Relaxed structures from a DFT study of the gas-phase reaction Si(CH3)3(OCH3) + Si(OH)3(Si(OH)3) → Si(CH3)3(Si(OH)3) + Si(OH)3(OCH3); second reactant: a molecular model of an oxygen vacancy, surface modeled: silica

They can include metastable forms and fragments. Learned potentials proposed many of the starting structures.

The products' complex (4 C, 18 H, 7 O and 3 Si atoms, singlet), relaxed in ωB97X-D3(BJ):
32
pbc="F F F"
C 1.378 -1.044 3.184
H 0.645 -1.776 3.56
H 2.179 -1.58 2.653
H 1.809 -0.496 4.036
O 0.763 -0.141 2.266
Si -0.475 -0.439 -1.968
C -1.54 -1.003 -0.527
H -2.057 -0.141 -0.078
H -2.296 -1.728 -0.871
H -0.927 -1.485 0.251
C -1.518 0.525 -3.192
H -2.34 -0.096 -3.584
H -1.957 1.415 -2.715
H -0.909 0.864 -4.045
C 0.296 -1.934 -2.801
H -0.482 -2.613 -3.189
H 0.933 -1.628 -3.646
H 0.921 -2.501 -2.094
O 0.622 2.314 -0.633
H 1.215 3.074 -0.62
Si 1.282 0.891 -1.221
O 2.213 0.18 -0.073
H 1.765 0.041 0.785
O 2.315 1.293 -2.443
H 3.224 0.996 -2.326
Si -0.559 0.732 2.723
O -1.01 1.677 1.494
H -0.393 2.015 0.816
O -1.822 -0.229 3.129
H -2.358 -0.544 2.394
O -0.107 1.504 4.091
H -0.809 1.857 4.644

The reactants' complex (4 C, 18 H, 7 O and 3 Si atoms, singlet), relaxed in ωB97X-D3(BJ):
32
pbc="F F F"
C 1.829 -1.981 0.193
H 2.832 -1.522 0.229
H 1.586 -2.372 1.192
H 1.845 -2.817 -0.524
O 0.836 -1.024 -0.166
Si 0.998 -0.056 -1.545
C 1.778 -1.079 -2.896
H 1.189 -1.986 -3.107
H 1.825 -0.488 -3.825
H 2.806 -1.384 -2.647
C -0.729 0.46 -1.984
H -1.369 -0.411 -2.193
H -1.191 1.036 -1.169
H -0.714 1.1 -2.881
C 2.067 1.4 -1.1
H 2.23 2.043 -1.98
H 3.055 1.084 -0.728
H 1.579 2.007 -0.32
O -1.091 1.723 3.784
H -0.409 2.25 4.215
Si -0.787 1.197 2.262
O -0.763 2.428 1.152
H -1.637 2.697 0.845
O 0.719 0.544 2.251
H 0.93 0.093 1.419
Si -2.446 -0.286 1.575
O -3.476 -0.908 2.696
H -3.207 -1.739 3.098
O -1.776 -1.577 0.813
H -0.904 -1.445 0.402
O -3.368 0.673 0.595
H -4.236 0.338 0.345
